Relaxed point defects in Ag2HgGeSeS3 (Cm)

Each is one defect in a periodic cell, named by the atoms that it adds and removes. Nearby atoms may have rearranged, and its site needn't be the most stable one. Unless it was free, the lattice is the bulk crystal's, which may come from another functional.

One interstitial Ge atom (Ag12Ge7Hg6S18Se6, charge +2), loosely relaxed in r2SCAN:
49
Lattice="-8.0714 3.9876 5.8856 8.1866 -3.9876 5.8983 8.129 7.9752 0.0064" pbc="T T T"
S 2.273 2.229 1.446
S 6.162 6.065 1.519
Hg 1.934 0.005 2.827
Ge 2.167 3.998 2.837
Ge 6.094 7.872 2.811
Ge 6.047 0.052 2.901
Hg 6.024 3.992 3.057
S 0.243 4.005 4.031
Ge -1.541 5.64 4.039
S 4.263 8.075 4.093
S 4.217 0.154 4.164
S 8.329 3.942 4.227
Se -0.318 7.955 4.282
Se 7.901 8.069 4.34
Se -4.616 4.157 4.425
Se 7.846 -0.013 4.461
Se 3.852 3.864 4.505
Se 11.885 4.082 4.483
Ag 4.264 6.173 5.682
Ag 12.419 1.835 5.84
Ag 8.349 5.874 5.784
Ag 8.512 -2.188 5.882
Ag 4.118 -1.636 5.881
Ag 0.04 2.309 5.873
Ag -3.639 6.433 5.904
Ag 4.213 9.877 5.854
Ag 0.169 10.097 5.939
Ag 8.319 2.144 5.982
Ag 4.28 1.596 6.245
Ag 0.41 5.313 6.217
S 6.279 -2.356 7.226
S 6.247 6.028 7.258
S 2.012 1.784 7.38
S 10.38 1.779 7.37
S -1.972 2.291 7.382
S -1.752 5.829 7.44
S 2.351 6.219 7.43
S 10.219 6.22 7.438
S 2.161 9.757 7.383
S 6.294 2.32 7.547
Ge 6.046 4.311 8.604
Hg 5.127 -0.855 8.652
Hg 10.139 3.942 8.708
Ge 1.753 0.033 8.764
Hg 1.863 4.016 8.769
Ge 2.046 7.995 8.779
Hg 5.857 8.124 8.783
S 4.266 4.098 9.939
S 8.128 7.928 10.116

One interstitial Ge atom (Ag12Ge7Hg6S18Se6, charge +3, atomic moments summing to 0.7 μB), loosely relaxed in r2SCAN:
49
Lattice="-8.0714 3.9876 5.8856 8.1866 -3.9876 5.8983 8.129 7.9752 0.0064" pbc="T T T"
S 2.183 2.228 1.485
S 6.15 6.123 1.487
Hg 1.809 0.055 2.834
Ge 2.038 4.007 2.839
Hg 5.989 3.964 2.899
Ge 6.053 7.889 2.855
Hg -1.824 3.497 3.036
S 4.115 -0.167 4.098
S 8.328 3.922 4.103
S 4.23 8.018 4.137
S 0.27 4.116 4.224
Se -4.242 4.006 4.283
Se 11.956 3.939 4.42
Se 3.834 4.035 4.405
Se 7.86 7.922 4.408
Se 7.686 -0.179 4.495
Se -0.173 8.011 4.454
Ag 3.661 1.71 5.593
Ag 8.23 2.078 5.839
Ag 0.098 2.193 5.767
Ag 8.352 5.682 5.832
Ag 4.444 6.197 5.829
Ag 4.283 -1.855 5.907
Ag -3.801 6.434 5.936
Ag 8.475 -2.427 5.957
Ag 12.295 1.817 5.987
Ag 0.213 5.869 6.029
Ag 4.307 9.665 5.966
Ag 0.177 10.176 5.972
S 6.285 -2.353 7.287
S 10.315 6.064 7.323
S 2.316 6.303 7.331
S 10.195 1.777 7.353
S -1.85 2.218 7.354
S -1.893 5.754 7.4
S 6.358 5.904 7.373
S 2.21 9.833 7.361
S 2.029 1.74 7.496
S 6.127 2.275 7.465
Ge 1.956 -0.222 8.713
Ge 4.076 2.09 8.682
Ge -2.138 3.963 8.734
Ge 6.323 4.163 8.737
Ge 2.1 8.086 8.738
Hg 10.119 3.918 8.784
Hg 1.326 4.749 8.837
Hg 5.989 8.071 8.777
S 4.326 4.108 9.904
S 8.328 7.882 10.036

S in place of one Ag atom (Ag11Ge6Hg6S19Se6, charge +1), loosely relaxed in r2SCAN:
48
Lattice="-8.0714 3.9876 5.8856 8.1866 -3.9876 5.8983 8.129 7.9752 0.0064" pbc="T T T"
S 6.224 6.188 1.412
S -1.665 1.857 1.776
S 1.861 2.09 1.909
Hg 6.036 3.994 2.846
Ge 1.922 4.194 2.936
Ge 6.133 7.811 2.927
Hg 1.957 -0.55 3.269
S 4.211 7.947 4.004
S 8.314 3.955 4.14
Se 7.782 -0.182 4.232
S 4.283 -0.052 4.173
S 0.118 4.098 4.24
Se 3.819 4.036 4.339
Se -0.269 8.036 4.324
Se -4.402 3.921 4.372
Se 11.978 4.008 4.352
Se 7.873 7.921 4.536
Ag 8.255 1.948 5.675
Ag 4.301 1.833 5.809
Ag 4.16 9.633 5.831
Ag 0.202 10.29 5.754
Ag 4.68 -1.829 5.946
Ag 12.349 1.8 5.889
Ag 0.183 2.238 5.918
Ag -4.331 6.112 5.913
Ag 4.224 6.256 5.877
Ag 8.427 5.673 5.989
Ag 0.023 5.934 5.999
S 8.335 -2.205 6.675
S -1.987 2.238 7.228
S 10.53 6.196 7.242
S 2.229 1.786 7.266
S 10.208 1.808 7.297
S 6.254 2.303 7.307
S -2.171 5.827 7.265
S 6.23 5.808 7.307
S 2.132 6.143 7.33
S 2.109 9.674 7.321
Ge 2.05 -0.002 8.597
Ge -2.067 4.012 8.597
Hg 9.972 4.091 8.612
Hg 1.928 3.944 8.738
Ge 6.07 4.071 8.705
Ge 2.06 7.897 8.713
Hg 6.076 8.038 8.713
Hg 5.967 0.529 9.06
S 0.257 0.055 9.857
S 4.254 3.974 10.025

S in place of one Ge atom (Ag12Ge5Hg6S19Se6, charge +2), loosely relaxed in r2SCAN:
48
Lattice="-8.0714 3.9876 5.8856 8.1866 -3.9876 5.8983 8.129 7.9752 0.0064" pbc="T T T"
S 2.141 2.207 1.48
S 6.187 6.268 1.485
Hg 1.636 0.001 2.683
Ge 1.965 3.988 2.874
Ge 6.005 8.047 2.863
Hg 5.955 4.394 3.189
S 4.347 0.011 3.903
S 8.283 3.923 4.189
S 0.144 3.977 4.152
S 4.213 7.964 4.192
Se 7.865 -0.067 4.398
Se -4.341 3.985 4.387
Se 11.88 4.107 4.436
Se -0.252 7.958 4.384
Se 7.814 8.021 4.431
Se 3.765 3.877 4.451
Ag 0.162 10.211 5.806
Ag 8.361 -2.182 5.917
Ag 4.244 -1.585 5.854
Ag 4.239 1.609 5.874
Ag 12.396 1.867 5.871
Ag 8.401 2.002 5.867
Ag 0.122 5.792 5.921
Ag 8.349 5.79 5.854
Ag 4.212 6.105 5.898
Ag -3.83 6.153 5.889
Ag 4.221 9.779 5.917
Ag 0.135 2.229 5.964
S 6.208 -2.171 7.35
S 2.176 1.789 7.349
S 6.246 2.155 7.33
S 6.25 5.687 7.333
S 10.319 6.202 7.349
S 10.336 1.774 7.406
S 2.141 6.187 7.394
S 2.127 9.768 7.363
S -1.953 2.312 7.452
S -1.913 5.683 7.483
S -2.046 3.984 8.608
Ge 2.052 0.003 8.708
Ge 6.124 3.909 8.72
Ge 2.01 7.978 8.736
Hg 6.006 0.012 8.768
Hg 2.01 3.976 8.821
Hg 10.102 4.019 8.781
Hg 5.984 7.538 9.039
S 0.204 0.069 9.988
S 4.329 3.987 10.065

S in place of one Ge atom (Ag12Ge5Hg6S19Se6, charge +1, atomic moments summing to 0.7 μB), loosely relaxed in r2SCAN:
48
Lattice="-8.0714 3.9876 5.8856 8.1866 -3.9876 5.8983 8.129 7.9752 0.0064" pbc="T T T"
S 2.168 2.207 1.518
S 6.185 6.229 1.5
Hg 1.674 -0.008 2.752
Ge 1.986 4 2.881
Ge 6.009 8.009 2.877
Hg 5.953 4.195 3.058
S 4.245 -0.001 3.898
S 0.149 3.981 4.147
S 8.287 3.937 4.165
S 4.212 7.947 4.194
Se -4.343 3.987 4.353
Se 11.883 4.073 4.408
Se -0.244 7.942 4.391
Se 7.814 8.029 4.448
Se 3.782 3.896 4.457
Se 8.107 -0.084 4.646
Ag 4.258 -1.612 5.82
Ag 4.258 1.596 5.844
Ag -3.873 6.179 5.817
Ag 0.143 10.187 5.808
Ag 12.396 1.849 5.876
Ag 8.409 2.121 5.939
Ag 8.352 5.783 5.85
Ag 4.22 6.113 5.911
Ag 4.19 9.78 5.873
Ag 8.363 -2.28 6.012
Ag 0.113 2.257 6
Ag 0.087 5.754 5.951
S 2.189 1.798 7.335
S 6.242 2.192 7.332
S 6.264 5.731 7.34
S 10.327 6.197 7.341
S 6.198 -2.205 7.365
S 10.371 1.807 7.447
S -2.031 2.319 7.397
S -2.014 5.706 7.405
S 2.133 6.168 7.376
S 2.105 9.756 7.35
S -2.083 4 8.618
Ge 2.046 0.013 8.688
Hg 6.023 0.017 8.743
Ge 6.139 3.952 8.724
Ge 2.009 7.963 8.711
Hg 10.103 4.034 8.796
Hg 1.985 3.981 8.865
Hg 5.993 7.729 8.926
S 0.214 0.045 9.983
S 4.339 4.021 10.036

Se in place of one Ag atom (Ag11Ge6Hg6S18Se7, charge +1), loosely relaxed in r2SCAN:
48
Lattice="-8.0714 3.9876 5.8856 8.1866 -3.9876 5.8983 8.129 7.9752 0.0064" pbc="T T T"
Se 0.237 1.572 0.707
S 6.178 6.175 1.441
S 2.078 2.112 1.9
Hg 6.013 3.988 2.87
Ge 1.947 4.185 2.919
Ge 6.098 7.834 2.923
Hg 1.921 -0.489 3.27
S 4.194 7.95 4.039
S 4.266 -0.033 4.174
S 8.304 3.96 4.154
S 0.132 4.056 4.206
Se 7.78 -0.194 4.259
Se -0.283 8.03 4.344
Se -4.378 3.937 4.356
Se 11.965 3.98 4.354
Se 3.813 4.059 4.37
Se 7.832 7.941 4.547
Ag 8.273 1.956 5.672
Ag 4.299 1.847 5.815
Ag 4.138 9.669 5.835
Ag 0.171 10.263 5.817
Ag 4.598 -1.857 5.893
Ag 12.331 1.774 5.899
Ag 0.185 2.245 5.933
Ag 0.051 5.889 5.945
Ag -4.223 6.136 5.888
Ag 4.228 6.256 5.913
Ag 8.427 5.699 5.969
S -1.994 2.267 7.226
S 2.227 1.804 7.279
S 10.205 1.827 7.309
S 6.26 2.314 7.301
S -2.101 5.83 7.279
S 6.245 5.822 7.314
S 2.121 6.161 7.333
S 10.508 6.205 7.257
S 2.113 9.694 7.351
S 6.423 -2.166 7.593
Ge 2.054 0.014 8.603
Ge -2.067 4.029 8.622
Hg 9.972 4.093 8.645
Ge 6.076 4.076 8.704
Ge 2.044 7.909 8.724
Hg 6.02 8.074 8.67
Hg 1.911 3.981 8.751
Hg 6.001 0.493 9.014
S 0.238 -0.003 9.849
S 4.252 3.984 10.007

Se in place of one Ge atom (Ag12Ge5Hg6S18Se7, charge +1, atomic moments summing to 0.7 μB), loosely relaxed in r2SCAN:
48
Lattice="-8.0714 3.9876 5.8856 8.1866 -3.9876 5.8983 8.129 7.9752 0.0064" pbc="T T T"
S 2.122 2.191 1.545
S 6.174 6.222 1.473
Hg 5.984 4 2.819
Hg 1.912 -0.028 2.885
Ge 1.993 3.992 2.898
Ge 6.073 7.975 2.869
S 8.279 3.964 4.132
S 4.246 -0.022 4.241
S 0.183 3.994 4.207
S 4.253 7.927 4.167
Se -4.309 4.001 4.35
Se 3.848 3.963 4.387
Se 11.939 3.987 4.378
Se -0.23 8.002 4.382
Se 7.891 7.968 4.42
Se 8.006 -0.098 4.561
Ag -4.041 6.25 5.763
Ag 4.157 9.771 5.819
Ag 4.224 -1.841 5.937
Ag 4.224 1.799 5.944
Ag 0.097 2.166 5.939
Ag 8.302 2.173 5.876
Ag 0.073 5.842 5.934
Ag 8.303 5.751 5.881
Ag 4.21 6.116 5.922
Ag 0.164 10.197 5.878
Ag 8.347 -2.324 5.993
Ag 12.323 1.833 5.957
S -2.047 5.855 7.217
S -2 2.154 7.293
S 6.24 5.758 7.345
S 6.229 -2.2 7.4
S 2.135 1.798 7.368
S 10.266 1.774 7.414
S 6.236 2.203 7.385
S 2.119 6.195 7.355
S 10.276 6.191 7.372
S 2.147 9.763 7.377
Ge 2.05 0.004 8.726
Ge 6.135 3.999 8.735
Hg 6.02 7.931 8.747
Ge 2.037 7.97 8.737
Hg 6.103 0.014 8.799
Se -2 4.001 8.765
Hg 1.98 4.013 8.772
Hg 10.14 3.995 8.791
S 0.214 0.014 10.003
S 4.308 4.085 10.015

Ag in place of one S atom (Ag13Ge6Hg6S17Se6, charge +1), loosely relaxed in r2SCAN:
48
Lattice="-8.0714 3.9876 5.8856 8.1866 -3.9876 5.8983 8.129 7.9752 0.0064" pbc="T T T"
S 2.17 2.33 1.308
S 6.144 6.212 1.487
Hg 6.075 3.905 2.642
Hg 1.482 0.533 2.795
Ge 2.05 4.064 2.789
Ge 5.807 -0.022 2.907
Ge 5.969 7.949 2.898
Ag 3.695 -1.203 3.527
S 0.219 4.004 4.04
S 8.317 3.895 4.105
Se 3.926 3.835 4.243
Se 12.087 4.047 4.225
S 4.188 7.953 4.23
Se 7.713 0.006 4.44
Se -4.322 3.914 4.41
Se 7.803 7.859 4.45
Se -0.288 8.001 4.493
Ag 0.282 2.19 5.713
Ag 12.404 1.837 5.815
Ag 4.221 5.971 5.78
Ag -3.7 6.137 5.788
Ag 8.246 -2.171 5.861
Ag 8.418 2.134 5.887
Ag 8.232 5.589 5.897
Ag 0.285 5.7 5.867
Ag 4.307 9.736 6.018
Ag 0.222 10.232 6.005
Ag 12.245 5.732 6.188
Ag 4.154 2.248 6.272
S -1.738 2.279 7.272
S -1.815 5.675 7.323
S 2.061 1.801 7.448
S 10.382 1.892 7.396
S 6.324 2.236 7.419
S 6.184 5.737 7.36
S 2.223 6.13 7.389
S 10.165 6.195 7.407
S 6.248 -2.21 7.456
S 2.192 9.808 7.488
Hg 6.268 8.046 8.462
Ge 2.056 7.926 8.712
Ge 2.044 -0.002 8.785
Hg 5.972 0.062 8.764
Ge 6.114 4.013 8.807
Hg 1.781 4.017 8.868
Hg 10.041 4.023 8.892
S 4.243 3.994 10.02
S 0.224 -0.038 10.067

Ag in place of one S atom (Ag13Ge6Hg6S17Se6, charge +3), loosely relaxed in r2SCAN:
48
Lattice="-8.0714 3.9876 5.8856 8.1866 -3.9876 5.8983 8.129 7.9752 0.0064" pbc="T T T"
S 2.229 2.259 1.365
S 6.05 6.207 1.488
Hg 1.423 0.349 2.673
Ge 2.039 4.015 2.818
Hg 6.132 3.972 2.779
Ge 5.907 7.957 2.891
Ag 3.964 -1.253 3.021
S 0.236 3.953 4.126
Se 12.103 4.125 4.137
S 8.336 3.934 4.165
Se 3.934 3.848 4.255
S 4.156 7.985 4.265
Se -4.291 3.991 4.409
Se 7.759 7.802 4.406
Se -0.308 8.086 4.44
Se 7.801 0.031 4.489
Ag 0.29 2.018 5.711
Ag 12.315 2.012 5.796
Ag 0.236 5.855 5.77
Ag 4.073 5.985 5.808
Ag -3.669 6.168 5.828
Ag 8.268 -2.118 6.005
Ag 8.363 2.21 5.971
Ag 8.217 5.638 5.962
Ag 4.304 9.857 5.977
Ag 0.088 10.288 6.033
Ag 12.18 5.745 6.124
Ag 4.066 2.276 6.273
S -1.699 2.143 7.261
S -1.764 5.722 7.324
S 6.088 5.69 7.306
S 6.17 -2.21 7.422
S 10.337 1.844 7.414
S 6.238 2.186 7.423
S 2.107 6.105 7.402
S 10.153 6.196 7.433
S 2.123 9.774 7.398
S 2.001 1.826 7.477
Hg 6.41 7.825 8.594
Ge -1.899 3.933 8.66
Ge 2.026 7.923 8.7
Ge 2.06 -0.006 8.8
Hg 6.044 -0.006 8.795
Ge 6.09 3.98 8.774
Hg 10.063 3.988 8.906
Hg 1.961 3.992 8.974
S 0.267 0.044 10.137
S 4.275 4.043 10.115

Ag in place of one S atom (Ag13Ge6Hg6S17Se6, charge -1), relaxed in r2SCAN:
48
Lattice="-8.0714 3.9876 5.8856 8.1866 -3.9876 5.8983 8.129 7.9752 0.0064" pbc="T T T"
Hg 1.347 0.597 1.482
S 6.168 6.252 1.531
Ag 3.527 1.851 2.479
Ge 2.064 3.904 2.85
Ge 6.07 8.033 2.94
Hg -2.01 4.033 3.094
Hg 6.045 4.367 3.267
S 4.253 -0.107 4.059
S 4.195 8.034 4.152
Se 7.991 7.977 4.24
S 8.33 3.886 4.317
S 0.247 4.115 4.278
Se 7.983 0 4.418
Se -4.34 3.765 4.368
Se 11.972 3.899 4.438
Se -0.234 8.032 4.37
Se 3.83 4.215 4.614
Ag 7.701 -2.321 5.533
Ag -3.509 5.859 5.646
Ag 4.261 1.818 5.67
Ag 0.269 2.097 5.758
Ag 8.18 5.905 5.839
Ag 4.221 -1.834 5.9
Ag 12.365 1.748 5.99
Ag -0.023 5.943 5.99
Ag 0.263 10.144 6.012
Ag 8.249 2.102 6.103
Ag 4.112 6.437 6.071
Ag 4.217 9.553 6.156
S 2.237 1.766 7.325
S -1.777 2.219 7.349
S 10.235 6.209 7.298
S 10.312 1.816 7.439
S 6.121 2.17 7.445
S 6.166 5.744 7.388
S 6.164 -2.123 7.46
S 2.036 6.103 7.461
S -2.001 5.865 7.605
S 2.167 9.69 7.573
Ge 2.063 -0.011 8.678
Hg 10.093 4.019 8.686
Hg 5.968 8.002 8.712
Ge -1.932 3.927 8.797
Hg 2.087 3.878 8.761
Ge 6.109 3.982 8.768
Ge 2.031 7.903 8.821
S 8.336 7.776 9.907
S 4.334 3.925 10.145

Ag in place of one S atom (Ag13Ge6Hg6S17Se6, charge -3), relaxed in r2SCAN:
48
Lattice="-8.0714 3.9876 5.8856 8.1866 -3.9876 5.8983 8.129 7.9752 0.0064" pbc="T T T"
S 1.982 2.417 1.435
S 6.129 6.202 1.575
Hg 5.943 3.902 2.782
Ge 1.943 4.198 2.755
Ge 5.972 -0.049 2.944
Ge 5.935 7.952 2.976
Ag 3.687 -1.306 3.461
Hg 2.124 0.871 3.778
S 8.35 3.902 4.102
Se 12.153 4.046 4.147
S 0.118 4.108 4.068
S 4.074 7.928 4.202
Se 8.018 -0.108 4.267
Se 3.748 3.897 4.304
Se -4.282 3.979 4.407
Se 7.656 7.948 4.517
Se -0.272 8.322 4.817
Ag 4.481 0.67 5.152
Ag 0.479 2.266 5.786
Ag 8.2 5.672 5.842
Ag 0.184 5.911 5.813
Ag 8.174 -2.246 5.912
Ag 8.176 2.043 5.866
Ag 4.265 6.006 5.868
Ag -3.911 6.229 5.947
Ag 4.353 9.713 5.923
Ag 12.287 2.085 6.007
Ag 12.185 5.816 6.15
Ag 0.284 10.606 6.216
S 5.848 1.826 6.727
S -1.673 2.358 7.139
S 2.362 1.74 7.364
S 10.148 2.083 7.415
S -1.877 5.73 7.351
S 6.2 5.654 7.434
S 2.173 6.081 7.389
S 6.165 -2.258 7.478
S 10.121 6.193 7.472
S 2.287 9.768 7.459
Hg 6.302 8.027 8.032
Hg 5.934 0.213 8.571
Ge 2.083 7.893 8.673
Ge 2.062 0.053 8.783
Ge 6.197 3.75 8.911
Hg 2.201 3.826 8.881
Hg 9.849 4.101 9.079
S 0.198 0.013 9.983
S 4.307 4.172 10.253

Ag in place of one S atom (Ag13Ge6Hg6S17Se6, charge +2, atomic moments summing to 0.8 μB), loosely relaxed in r2SCAN:
48
Lattice="-8.0714 3.9876 5.8856 8.1866 -3.9876 5.8983 8.129 7.9752 0.0064" pbc="T T T"
S 2.203 2.301 1.328
S 6.066 6.206 1.495
Hg 1.429 0.476 2.739
Hg 6.13 3.929 2.712
Ge 2.057 4.047 2.793
Ge 5.925 7.954 2.899
Ag 3.809 -1.211 3.263
S 8.337 3.911 4.146
S 0.24 3.963 4.075
Se 3.943 3.843 4.239
Se 12.108 4.081 4.156
S 4.174 7.98 4.272
Se -4.3 3.947 4.419
Se 7.777 7.812 4.42
Se 7.763 0.004 4.469
Se -0.295 8.052 4.456
Ag 0.312 2.081 5.703
Ag 12.343 1.945 5.782
Ag 0.266 5.784 5.786
Ag 4.116 5.97 5.799
Ag -3.661 6.141 5.818
Ag 8.243 -2.165 5.948
Ag 8.373 2.165 5.938
Ag 8.233 5.595 5.955
Ag 4.285 9.811 6.048
Ag 0.117 10.268 6.034
Ag 12.212 5.752 6.108
Ag 4.096 2.278 6.267
S -1.701 2.218 7.251
S -1.761 5.701 7.325
S 6.128 5.715 7.326
S 6.194 -2.212 7.439
S 10.356 1.88 7.403
S 6.268 2.206 7.422
S 2.15 6.105 7.396
S 10.178 6.196 7.42
S 2.132 9.784 7.441
S 2.034 1.819 7.474
Hg 6.37 7.958 8.495
Ge -2.097 3.95 8.738
Ge 2.041 7.917 8.701
Ge 2.063 -0.005 8.795
Hg 6.015 0.024 8.785
Ge 6.103 3.999 8.785
Hg 10.07 4.014 8.909
Hg 1.883 4.001 8.955
S 0.253 -0.006 10.1
S 4.268 4.007 10.076

Ag in place of one Se atom (Ag13Ge6Hg6S18Se5, charge +1), relaxed in r2SCAN:
48
Lattice="-8.0714 3.9876 5.8856 8.1866 -3.9876 5.8983 8.129 7.9752 0.0064" pbc="T T T"
S 2.06 2.229 1.444
S 6.058 6.234 1.456
Hg 2.237 0.014 2.661
Hg 5.841 4.06 2.786
Ge 1.947 3.975 2.881
Ge 6.187 7.967 2.93
S 0.083 3.844 4.11
S 8.229 4.132 4.094
S 4.305 -0.001 4.2
S 4.282 7.981 4.164
Se 7.914 0.008 4.395
Se -4.358 4.009 4.396
Se 3.763 3.973 4.411
Se 11.912 3.959 4.375
Se -0.242 7.999 4.387
Ag 8.124 7.964 4.552
Ag 8.293 2.29 5.785
Ag 0.113 5.716 5.764
Ag 8.218 -2.22 5.924
Ag 4.219 -1.864 5.864
Ag 4.337 1.815 5.917
Ag 12.233 1.757 5.898
Ag -3.861 6.179 5.917
Ag 4.163 6.204 5.896
Ag 4.234 9.779 5.873
Ag 0.072 10.205 5.939
Ag 0.244 2.422 6.081
Ag 8.347 5.533 6.086
S 2.068 6.225 7.345
S 2.119 9.758 7.332
S 6.168 -2.235 7.381
S 2.208 1.769 7.365
S 10.2 1.766 7.403
S -1.922 2.203 7.368
S 6.29 2.193 7.399
S -1.877 5.794 7.388
S 6.177 5.761 7.352
S 10.299 6.207 7.391
Hg 5.907 -0.04 8.679
Ge -1.965 4.003 8.735
Ge 6.125 3.982 8.748
Ge 2.017 7.99 8.738
Ge 2.013 0.008 8.762
Hg 2.001 4.03 8.755
Hg 10.165 3.965 8.842
Hg 6.022 7.956 8.774
S 0.186 0.004 10.033
S 4.295 3.96 10.033

Ag in place of one Se atom (Ag13Ge6Hg6S18Se5, charge -1), loosely relaxed in r2SCAN:
48
Lattice="-8.0714 3.9876 5.8856 8.1866 -3.9876 5.8983 8.129 7.9752 0.0064" pbc="T T T"
S 6.037 6.258 1.438
S 2.155 2.101 1.566
Hg 5.845 4.053 2.716
Ge 1.962 3.923 2.781
Ge 5.939 7.974 3.012
Hg 1.743 0.009 3.796
S 4.431 -0.003 4.014
S 0.119 3.89 4.068
S 8.258 4.081 4.051
S 3.938 8.001 4.107
Se 8.021 -0.153 4.339
Se 11.928 3.937 4.319
Se -4.309 4.022 4.421
Se 3.773 3.998 4.361
Se -0.362 8.149 4.418
Ag 7.471 7.986 4.964
Ag 8.212 2.159 5.642
Ag 0.187 5.823 5.638
Ag 4.209 -1.795 5.728
Ag 4.426 1.755 5.765
Ag 4.261 6.249 5.839
Ag 12.239 1.764 5.884
Ag 4.209 9.74 5.904
Ag 0.475 2.397 5.993
Ag 8.498 5.542 6.015
Ag -3.868 6.221 5.962
Ag 8.328 -2.337 6.086
Ag 0.201 10.362 6.083
S -1.792 2.177 7.234
S 6.11 -2.273 7.327
S 10.152 1.742 7.322
S -1.77 5.788 7.322
S 6.248 5.785 7.291
S 2.115 6.239 7.28
S 2.377 1.776 7.4
S 6.301 2.194 7.389
S 10.392 6.185 7.437
S 2.201 9.888 7.468
Hg 5.908 -0.107 8.64
Ge 2.034 8.041 8.645
Ge -1.842 3.973 8.653
Ge 6.097 4.003 8.703
Hg 2.039 4.089 8.687
Hg 6.042 8.011 8.738
Ge 2.075 0.004 8.758
Hg 9.924 3.858 8.793
S 0.225 0.016 10.018
S 4.287 3.966 9.993

Ag in place of one Se atom (Ag13Ge6Hg6S18Se5, charge -3), relaxed in r2SCAN:
48
Lattice="-8.0714 3.9876 5.8856 8.1866 -3.9876 5.8983 8.129 7.9752 0.0064" pbc="T T T"
S 6.179 6.261 1.376
S 2.122 2.036 1.641
Ge 1.991 3.906 2.782
Hg 5.855 4.268 2.879
Ge 6.113 7.983 2.936
Hg -2.226 3.652 2.95
S 4.307 0.104 3.869
S 4.002 7.972 3.888
Hg 1.305 0.008 4.249
S 0.208 3.883 4.157
S 8.293 4.113 4.194
Se 7.97 -0.083 4.33
Se 11.991 4.003 4.294
Se -0.287 8.054 4.323
Se 3.754 4.08 4.431
Se -4.298 3.911 4.522
Ag 6.794 8.001 5.475
Ag 4.412 -1.653 5.615
Ag 4.456 1.764 5.699
Ag 0.176 5.844 5.742
Ag 12.383 1.826 5.799
Ag 8.173 2.142 5.76
Ag 8.457 -2.413 5.929
Ag 4.213 6.427 5.891
Ag 4.137 9.52 5.944
Ag 0.333 10.399 5.906
Ag 0.493 2.241 6.037
Ag -3.913 6.151 6.014
Ag 8.546 5.734 6.079
S -1.779 2.733 7.043
S 6.238 5.239 7.108
S 6.234 -2.263 7.259
S 10.242 1.676 7.26
S 2.459 1.793 7.449
S -1.782 6.14 7.405
S 2.117 6.215 7.377
S 10.547 6.26 7.398
S 6.276 1.821 7.466
S 2.16 9.87 7.516
Hg 5.642 8.003 7.988
Hg 9.96 3.894 8.647
Ge -1.877 4.245 8.625
Ge 6.13 3.709 8.664
Ge 2.024 8.042 8.738
Ge 2.129 0.011 8.796
Hg 2.06 4.033 8.777
S 0.195 0.006 9.856
S 4.349 3.886 10.027

Ag in place of one Hg atom (Ag13Ge6Hg5S18Se6, charge -1), relaxed in r2SCAN:
48
Lattice="-8.0714 3.9876 5.8856 8.1866 -3.9876 5.8983 8.129 7.9752 0.0064" pbc="T T T"
S 2.11 2.216 1.505
S 6.14 6.201 1.498
Ag 1.891 -0.001 2.778
Ge 1.982 3.984 2.831
Hg 5.958 3.996 2.882
Ge 6.068 7.977 2.898
S 4.181 -0.009 4.081
S 0.161 4.001 4.137
S 8.291 3.968 4.15
S 4.216 7.991 4.159
Se 7.863 -0.036 4.422
Se -4.326 3.98 4.391
Se 3.792 3.987 4.398
Se 11.923 3.993 4.396
Se -0.271 7.987 4.394
Se 7.892 7.982 4.362
Ag 4.237 -1.74 5.877
Ag 4.233 1.733 5.859
Ag 12.356 1.799 5.893
Ag 0.196 2.159 5.856
Ag 8.294 2.17 5.897
Ag 0.178 5.779 5.898
Ag 8.296 5.823 5.852
Ag -3.901 6.182 5.916
Ag 4.255 6.182 5.89
Ag 4.232 9.754 5.949
Ag 0.18 10.181 5.929
Ag 8.326 -2.236 5.953
S 6.198 -2.218 7.379
S 2.165 1.786 7.385
S 10.281 1.807 7.388
S -1.879 2.223 7.369
S 6.201 2.209 7.376
S -1.895 5.769 7.388
S 6.234 5.774 7.384
S 2.168 6.17 7.38
S 10.273 6.2 7.379
S 2.153 9.746 7.391
Ge 2.038 0.001 8.748
Ge 6.1 3.991 8.747
Ge 2.034 7.981 8.721
Hg 6.023 -0.014 8.764
Ge -2.038 3.988 8.768
Hg 1.939 3.995 8.781
Hg 10.095 3.998 8.79
Hg 6.006 8.003 8.757
S 0.214 -0.004 10.038
S 4.283 3.978 10.042

Hg in place of one S atom (Ag12Ge6Hg7S17Se6, charge +2), relaxed in r2SCAN:
48
Lattice="-8.0714 3.9876 5.8856 8.1866 -3.9876 5.8983 8.129 7.9752 0.0064" pbc="T T T"
S 2.148 2.177 1.444
S 6.115 6.207 1.467
Hg 1.528 0.014 2.596
Ge 2.006 3.961 2.834
Hg 6.107 3.998 2.819
Ge 5.961 7.963 2.856
S 0.2 4.003 4.132
S 8.337 3.954 4.167
S 4.162 7.959 4.161
Hg 4.087 0.006 4.305
Se 3.904 3.886 4.292
Se 12.017 4.071 4.334
Se 7.887 -0.005 4.398
Se -4.322 3.973 4.38
Se 7.791 7.906 4.39
Se -0.277 8.054 4.411
Ag 0.183 2.124 5.741
Ag 12.363 1.861 5.82
Ag 0.324 5.872 5.791
Ag 4.176 6.08 5.813
Ag 8.294 -2.159 5.934
Ag 8.363 2.138 5.912
Ag 8.15 5.712 5.897
Ag -3.808 6.115 5.906
Ag 4.287 9.776 5.881
Ag 0.175 10.216 5.983
Ag 4.089 2.186 6.234
Ag 12.19 5.814 6.236
S -1.837 2.181 7.303
S -1.773 5.777 7.279
S 6.221 -2.193 7.409
S 1.998 1.786 7.424
S 10.335 1.762 7.383
S 6.268 2.216 7.388
S 6.125 5.765 7.374
S 2.185 6.2 7.404
S 10.095 6.2 7.412
S 2.216 9.781 7.357
Ge -1.81 3.987 8.582
Ge 2.066 8.001 8.745
Ge 2.017 -0.009 8.79
Hg 6.027 0.033 8.785
Hg 10.049 3.929 8.789
Hg 2.054 4.024 8.82
Ge 6.107 4.002 8.761
Hg 6.15 7.955 8.752
S 0.218 0.012 10.106
S 4.304 3.957 10.086
